Relaxed structures from a DFT study of an N dangling bond (backed by two Ga and one Al) near the interface of Al2O3 on Al0.25Ga0.75N(0001)

They can include metastable forms and reference structures, such as a clean host or a free molecule. Learned potentials proposed many of the starting structures, and made any amorphous part.

A periodic cell (Al142Ga112H7N150O158, charge -1), relaxed in HSE06:
569
Lattice="11.037 11.47 0 -11.92 11.47 0 -0.3357 -0.4538 23.5157" pbc="T T T"
N -8.435 12.358 0.021
N 3.045 12.357 0.022
N 5.132 14.65 0.048
N 2.524 3.998 0.131
N -0.531 4.791 0.141
N -3.638 5.496 0.077
N 0.795 10.1 0.068
N -6.35 14.653 0.052
N 2.085 15.469 0.124
N -0.974 16.265 0.123
N -4.082 16.968 0.076
N 0.356 21.562 0.069
N 0.352 1.683 0.214
N 4.709 6.293 0.223
N -4.566 8.598 0.197
N 6.915 8.596 0.193
N -0.09 13.154 0.212
N -3.202 13.871 0.161
N 8.281 13.87 0.163
N 4.265 17.761 0.211
N -1.446 7.848 0.337
N -7.538 9.331 0.26
N 3.942 9.334 0.264
N -2.369 10.925 0.336
N 9.11 10.923 0.333
N -5.392 11.637 0.329
N 6.09 11.634 0.329
N 1.289 18.552 0.288
N -1.885 19.316 0.332
N 1.735 7.081 0.381
Al -6.754 12.934 0.733
Al 4.726 12.928 0.732
Ga 1.737 13.646 0.728
Ga -9.743 13.662 0.732
Ga -4.581 15.192 0.692
Ga 6.906 15.191 0.693
Ga -1.001 3.014 0.767
Ga 4.306 4.473 0.776
Ga 1.239 5.33 0.79
Ga -1.903 6.007 0.817
Ga -4.94 6.766 0.784
Al 3.417 7.558 0.842
Ga 0.403 8.302 0.824
Ga -8.917 10.629 0.764
Ga 2.557 10.615 0.763
Ga -0.521 11.329 0.814
Ga -1.448 14.474 0.757
Ga 3.875 15.934 0.771
Ga 0.777 16.724 0.809
Ga -2.356 17.471 0.813
Ga -5.397 18.236 0.788
Ga -0.969 22.813 0.814
Ga -2.809 9.092 0.906
Ga 8.658 9.095 0.903
Al -5.819 9.839 0.869
Al 5.651 9.833 0.87
Al -3.641 12.189 0.888
Al 7.836 12.191 0.887
Al 3.042 19.045 0.852
Ga -0.092 19.824 0.857
N -0.974 2.965 2.72
N 4.31 4.492 2.739
N -4.964 6.8 2.742
N 6.526 6.8 2.745
N -8.934 10.669 2.726
N 2.545 10.672 2.729
N -6.756 12.865 2.68
N 4.723 12.867 2.679
N -9.772 13.634 2.71
N 1.706 13.642 2.706
N -1.411 14.443 2.712
N -4.528 15.198 2.695
N 6.948 15.197 2.695
N 3.867 15.962 2.732
N 2.95 19.032 2.74
N 1.226 5.276 2.787
N -1.875 6.015 2.776
N 3.428 7.574 2.766
N 0.366 8.328 2.813
N -2.767 9.094 2.824
N 8.72 9.092 2.821
N -5.828 9.893 2.756
N 5.66 9.897 2.757
N -0.539 11.378 2.759
N 10.942 11.37 2.757
N -3.686 12.155 2.767
N 7.794 12.155 2.767
N 0.793 16.773 2.763
N -2.312 17.485 2.769
N -0.054 19.778 2.799
Ga 2.538 3.978 3.348
Al 1.678 7.048 3.306
Al -5.425 11.656 3.341
Al 6.055 11.655 3.341
Al -8.484 12.402 3.34
Al 2.994 12.4 3.338
Ga -6.291 14.668 3.322
Ga 5.191 14.665 3.322
Ga 2.102 15.446 3.347
Ga 0.36 1.7 3.357
Ga -0.53 4.747 3.383
Ga -3.651 5.505 3.36
Ga 4.749 6.291 3.356
Ga -1.411 7.813 3.382
Ga -4.532 8.58 3.408
Ga 6.946 8.58 3.407
Ga -7.618 9.368 3.35
Ga 3.865 9.367 3.351
Ga 0.799 10.112 3.397
Ga -2.32 10.89 3.394
Ga 9.156 10.891 3.394
Ga -0.083 13.168 3.356
Ga -3.192 13.947 3.355
Ga 8.287 13.947 3.357
Ga -0.976 16.218 3.383
Ga -4.094 16.974 3.36
Ga 4.306 17.754 3.354
Al 1.235 18.515 3.377
Ga -1.858 19.278 3.384
Ga 0.361 21.587 3.4
N -5.403 11.649 5.244
N 6.077 11.651 5.245
N 0.309 1.721 5.319
N -2.701 2.476 5.32
N 2.545 3.972 5.308
N -3.674 5.544 5.317
N -6.689 6.315 5.314
N 4.797 6.312 5.321
N 1.663 7.037 5.252
N -1.452 7.838 5.341
N -7.644 9.387 5.303
N 3.839 9.395 5.309
N -10.657 10.127 5.347
N 9.169 10.839 5.35
N -8.518 12.365 5.26
N 2.96 12.371 5.26
N -0.132 13.195 5.317
N -3.14 13.947 5.318
N -6.276 14.683 5.284
N 5.199 14.685 5.284
N 2.099 15.448 5.302
N -0.995 16.178 5.345
N -4.11 17.014 5.317
N 1.22 18.506 5.277
N -1.888 19.309 5.337
N -0.56 4.705 5.351
N -4.496 8.563 5.361
N 6.987 8.563 5.362
N 0.822 10.134 5.351
N -2.31 10.841 5.351
Ga 2.094 2.194 5.945
Al -0.978 2.96 5.947
Ga -4.067 3.734 5.917
Ga 4.317 4.507 5.889
Ga 1.222 5.262 5.93
Ga -1.877 6.027 5.919
Al -4.952 6.806 5.91
Al 6.527 6.806 5.911
Ga -8.053 7.582 5.915
Ga 3.42 7.581 5.897
Ga 0.35 8.323 5.917
Al -2.747 9.085 5.93
Al 8.731 9.086 5.931
Ga -5.85 9.869 5.913
Ga 5.628 9.87 5.913
Al -8.931 10.632 5.925
Al 2.548 10.634 5.923
Ga -3.637 12.151 5.924
Ga 7.841 12.151 5.925
Ga -6.748 12.9 5.9
Ga 4.73 12.9 5.9
Ga 1.651 13.663 5.945
Al -1.419 14.428 5.947
Ga -4.508 15.204 5.917
Ga 3.875 15.977 5.891
Ga -2.318 17.497 5.922
Ga -0.097 19.798 5.936
Ga -0.093 -0.08 5.962
Ga -0.533 11.389 5.961
Ga 0.778 16.724 5.95
N 4.271 4.496 7.835
N -4.948 6.808 7.8
N 6.535 6.809 7.801
N -2.728 9.101 7.83
N 8.753 9.1 7.829
N -8.913 10.608 7.827
N 2.566 10.611 7.828
N 3.827 15.967 7.834
N -0.058 -0.051 7.922
N 2.057 2.227 7.926
N -0.981 2.904 7.861
N -4.043 3.701 7.873
N 1.251 5.228 7.921
N -1.863 6.013 7.865
N -8.047 7.623 7.87
N 3.432 7.624 7.862
N 0.348 8.317 7.878
N -5.895 9.878 7.863
N 5.586 9.879 7.864
N -0.501 11.422 7.923
N -3.637 12.178 7.886
N 7.842 12.176 7.887
N -6.762 12.916 7.854
N 4.717 12.917 7.855
N 1.615 13.7 7.926
N -1.422 14.377 7.86
N -4.483 15.172 7.872
N 0.809 16.697 7.929
N -2.302 17.483 7.865
N -0.094 19.786 7.887
Ga -6.721 6.299 8.414
Ga 4.755 6.301 8.407
Ga -4.518 8.62 8.436
Ga 6.96 8.62 8.436
Ga -6.294 14.707 8.437
Ga 5.184 14.706 8.438
Al 0.33 1.69 8.541
Al -2.73 2.451 8.458
Al 2.57 3.973 8.472
Ga -0.569 4.721 8.496
Ga -3.638 5.524 8.465
Ga 1.679 7.055 8.496
Ga -1.419 7.795 8.497
Al -7.622 9.38 8.467
Al 3.856 9.378 8.462
Ga -10.67 10.096 8.534
Ga 0.808 10.093 8.529
Ga -2.285 10.887 8.498
Ga 9.194 10.887 8.499
Ga -5.42 11.664 8.5
Ga 6.058 11.663 8.501
Ga -8.526 12.393 8.508
Ga 2.953 12.392 8.509
Al -0.112 13.16 8.542
Al -3.172 13.921 8.458
Al 2.13 15.441 8.479
Ga -1.014 16.189 8.504
Ga -4.08 16.995 8.466
Ga 1.237 18.524 8.506
Ga -1.863 19.264 8.504
N -2.702 2.472 10.342
N -6.709 6.279 10.335
N 4.771 6.28 10.331
N -3.143 13.942 10.342
N 2.653 3.981 10.386
N -3.668 5.538 10.416
N -1.416 7.761 10.448
N -4.54 8.7 10.372
N 6.94 8.701 10.373
N -7.624 9.415 10.365
N 3.855 9.416 10.362
N -2.263 10.885 10.447
N 9.216 10.884 10.447
N -6.316 14.74 10.375
N 5.161 14.742 10.376
N 2.211 15.452 10.392
N -4.108 17.008 10.417
N 0.304 1.682 10.494
N -0.602 4.7 10.472
N 1.695 7.03 10.475
N -10.627 10.044 10.501
N 0.851 10.044 10.499
N -5.458 11.677 10.463
N 6.02 11.678 10.464
N -8.552 12.362 10.479
N 2.926 12.363 10.481
N -0.138 13.154 10.495
N -1.044 16.17 10.476
N 1.253 18.499 10.482
N -1.857 19.23 10.453
Ga -4.074 3.717 10.914
Ga 1.235 5.202 10.883
Ga -4.516 15.187 10.915
Ga 0.793 16.671 10.889
Al -1.02 2.935 11.037
Al 4.383 4.563 10.981
Ga -4.973 6.868 10.957
Ga 6.504 6.869 10.956
Ga -7.982 7.599 10.97
Ga 3.497 7.599 10.964
Ga -2.729 9.107 10.996
Ga 8.748 9.108 10.999
Al -5.884 9.909 10.986
Al 5.593 9.91 10.985
Ga -6.797 12.984 11.025
Ga 4.682 12.985 11.026
Al -1.462 14.404 11.041
Al 3.942 16.032 10.986
Ga 2.085 2.233 11.062
Ga 0.342 8.254 11.14
Al -8.925 10.602 11.108
Al 2.554 10.601 11.107
Ga -3.637 12.16 11.053
Ga 7.841 12.16 11.053
Ga 1.643 13.701 11.066
Ga -0.101 19.726 11.144
Ga -1.939 6.012 11.167
Ga -11.978 11.287 11.181
Ga -0.499 11.285 11.18
Ga -2.382 17.481 11.17
H -3.6 12.191 12.593
H 7.88 12.188 12.593
O 1.162 4.992 12.713
O -4.872 7.35 12.722
O 6.609 7.351 12.72
O -6.147 9.91 12.727
O 5.334 9.909 12.726
O -4.585 14.836 12.748
O 6.892 14.834 12.747
O -7.183 16.229 12.749
O 0.714 16.46 12.719
O -7.596 7.482 12.772
O 3.887 7.483 12.767
O -2.403 8.958 12.818
O -7.181 13.488 12.844
O 4.296 13.493 12.846
O 4.295 16.231 12.753
O -2.843 20.427 12.821
O -1.073 2.977 12.863
O -8.887 10.783 12.905
O 2.594 10.785 12.906
O -1.516 14.448 12.868
O 1.879 2.429 12.985
O -2.472 6.111 13.003
O 0.24 7.871 13.044
O -0.238 10.727 12.987
O 1.437 13.9 12.99
O -2.912 17.581 13.007
O -0.202 19.342 13.047
O -0.679 22.192 12.986
Al -3.312 7.646 13.555
Al -6.229 14.849 13.626
Al 5.25 14.851 13.627
Al -3.754 19.116 13.556
Al -2.721 2.847 13.743
Al 0.511 3.569 13.663
Al -6.149 8.296 13.693
Al 5.33 8.295 13.692
Al -3.166 14.318 13.749
Al 0.069 15.033 13.667
Al 4 6.043 13.79
Al 0.84 6.368 13.783
Al -7.314 10.737 13.835
Al 4.167 10.734 13.835
Al 3.558 17.513 13.796
Al 0.397 17.839 13.786
Al -0.896 9.189 13.944
Al -1.339 20.661 13.944
Al -8.595 13.629 13.982
Al 2.885 13.629 13.984
Al -10.337 11.149 14.187
Al 1.142 11.148 14.188
O -0.364 5.34 14.582
O 2.418 6.17 14.639
O -3.222 12.746 14.621
O 8.254 12.747 14.618
O -0.804 16.822 14.596
O 1.973 17.638 14.646
O -4.505 8.563 14.749
Al -2.142 5.702 14.794
O 6.977 8.561 14.75
O -6.368 11.868 14.816
O 5.11 11.87 14.815
O -7.76 14.988 14.845
O 3.713 14.993 14.848
Al -2.585 17.174 14.796
O -6.368 6.782 14.911
O 5.114 6.779 14.905
O -7.228 9.307 14.866
O 4.255 9.306 14.868
O -2.456 3.952 15.042
O -1.878 7.601 14.982
O -8.81 12.149 14.987
O 2.667 12.152 14.99
O -2.893 15.424 15.049
O -2.319 19.069 14.987
O 0.445 0.796 15.059
O 0.748 9.643 15.12
O -1.994 10.194 15.11
O 9.484 10.193 15.111
O 0.007 12.265 15.068
O -5.217 14.376 15.079
O 6.254 14.379 15.082
O 0.309 21.115 15.123
Al -1.745 11.915 15.259
Al 9.731 11.915 15.255
O 0.854 3.347 15.392
Al -4.866 12.55 15.434
Al 6.611 12.553 15.434
O 0.403 14.819 15.4
O -3.956 5.849 15.527
O -4.393 17.32 15.532
Al -3.46 9.538 15.836
Al 8.017 9.54 15.838
Al -4.96 7.24 16.005
Al 6.516 7.238 16.004
Al -3.972 4.137 16.18
Al -4.416 15.606 16.183
Al -0.112 4.737 16.322
Al -0.557 16.209 16.329
Al 2.364 6.349 16.412
O -4.198 11.005 16.404
O 7.28 11.008 16.403
Al -7.397 12.221 16.356
Al 4.082 12.22 16.357
Al 1.921 17.815 16.418
Al 0.555 1.926 16.553
Al -7.445 9.027 16.555
Al 4.034 9.03 16.561
Al 0.113 13.397 16.56
Al -7.565 15.325 16.589
Al 3.917 15.324 16.592
O -8.961 8.098 16.725
O 2.519 8.101 16.718
O -1.165 1.28 16.774
O -1.728 5.687 16.798
O 0.742 6.151 16.836
Al 0.988 9.103 16.771
O -1.605 12.757 16.777
O -2.168 17.158 16.816
Al 0.55 20.575 16.773
Al -1.827 7.467 16.91
O 0.305 17.609 16.863
Al -2.271 18.938 16.91
O -3.489 8.167 16.97
O -5.758 12.798 17.033
O 5.721 12.801 17.033
O -3.927 19.641 16.975
O -8.095 13.729 17.137
O 3.381 13.73 17.139
O -6.166 7.944 17.221
O 5.318 7.946 17.216
O -5.984 15.878 17.229
O 5.494 15.882 17.233
O 3.27 5.109 17.275
O -0.676 8.781 17.296
O -7.523 10.657 17.297
O 3.959 10.662 17.297
O 2.831 16.58 17.287
O -1.112 20.244 17.302
O -0.199 3.402 17.538
O -0.641 14.881 17.554
O -2.981 3.702 17.66
O -3.422 15.172 17.665
Al -1.858 2.385 17.947
Al -4.748 11.748 17.928
Al 6.731 11.751 17.928
O -10.407 12.781 17.983
O 1.068 12.795 18.002
Al -2.304 13.853 17.954
O -9.916 9.799 18.362
O 1.558 9.802 18.357
Al -2.391 5.246 18.552
O -3.428 12.571 18.646
O 8.054 12.573 18.645
Al -2.84 16.712 18.56
O -1.758 7.112 18.843
Al -8.65 13.708 18.819
Al 2.826 13.701 18.819
Al -6.415 7.585 18.945
Al 5.064 7.584 18.941
O -2.195 18.579 18.858
Al -1.201 9.206 18.977
Al -1.641 20.682 18.976
O -5.578 10.707 19.088
O 5.906 10.706 19.087
Al -10.398 11.384 19.098
Al 1.076 11.381 19.107
Al -6.035 16.019 19.054
Al 5.45 16.017 19.057
O 2.1 3.59 19.196
Al 2.924 5.219 19.25
O 3.739 8.733 19.24
O -2.801 10.016 19.216
O 8.682 10.016 19.219
Al -7.398 10.569 19.217
Al 4.084 10.566 19.222
O -0.639 10.923 19.181
O 1.664 15.061 19.217
Al 2.485 16.689 19.248
O -1.076 22.394 19.186
Al 0.274 3.377 19.335
O 4.648 5.921 19.279
O 1.682 6.563 19.347
O -7.743 8.731 19.26
Al -0.165 14.834 19.339
O 4.206 17.391 19.3
O -0.824 4.85 19.449
O 1.239 18.031 19.358
O -0.918 2.065 19.476
Al 1.938 8.366 19.526
O -8.526 11.994 19.468
O 2.956 11.992 19.469
O -1.366 13.533 19.483
O -7.132 14.663 19.529
O 4.344 14.666 19.533
O -1.278 16.312 19.495
Al 1.497 19.835 19.53
O -3.947 5.116 19.574
Al -2.077 11.86 19.571
Al 9.406 11.867 19.569
O -4.393 16.586 19.575
Al -0.193 6.569 19.703
Al -4.374 9.608 19.736
Al 7.106 9.604 19.733
Al -0.631 18.042 19.697
O -4.998 8.022 19.814
O 6.484 8.017 19.812
O 0.107 8.418 19.955
O -0.33 19.895 19.957
O -10.339 11.12 21.019
O 1.13 11.136 21.019
O 0.539 3.544 21.215
O 3.062 5.016 21.154
O -7.506 10.528 21.191
O 3.984 10.529 21.192
O -5.218 13.485 21.232
O 6.271 13.478 21.23
O 0.1 15.003 21.221
O 2.601 16.507 21.177
O -9.439 8.586 21.348
O 2.05 8.631 21.317
O -2.645 11.997 21.293
O 8.843 11.998 21.293
O -0.734 6.265 21.434
O -8.528 13.674 21.426
O 2.96 13.671 21.428
Al -6.71 14.337 21.425
Al 4.78 14.326 21.425
O -6.14 16.161 21.426
O 5.347 16.151 21.423
O -2.543 3.766 21.482
Al -3.889 5.047 21.519
O -4.254 9.678 21.505
O 7.231 9.671 21.501
O -2.994 15.238 21.483
Al -4.344 16.515 21.522
O -1.12 17.755 21.459
O -3.485 6.847 21.614
O -6.669 7.558 21.604
O 4.808 7.557 21.6
O -1.467 9.193 21.626
Al 0.476 9.511 21.644
Al -8.745 11.849 21.554
Al 2.734 11.839 21.554
O -3.915 18.313 21.61
O -1.903 20.666 21.629
Al 0.027 20.989 21.634
Al -1.337 15.933 21.722
Al 2.228 3.569 21.771
Al -0.887 4.468 21.761
Al -4.867 7.996 21.767
Al 6.607 7.991 21.764
Al -3.602 13.51 21.782
Al 7.887 13.514 21.784
Al 1.794 15.023 21.755
Al 4.442 5.816 21.88
Al -7.818 8.923 21.909
Al 3.654 8.92 21.921
Al 4.022 17.281 21.86
Al -1.866 7.456 22.03
Al -2.737 10.392 22.033
Al 8.74 10.395 22.03
Al -2.305 18.928 22.021
H 0.01 1.212 22.71
H -0.43 12.673 22.709
H -5.697 11.162 22.821
H 5.78 11.158 22.821
H 0.924 18.122 22.785
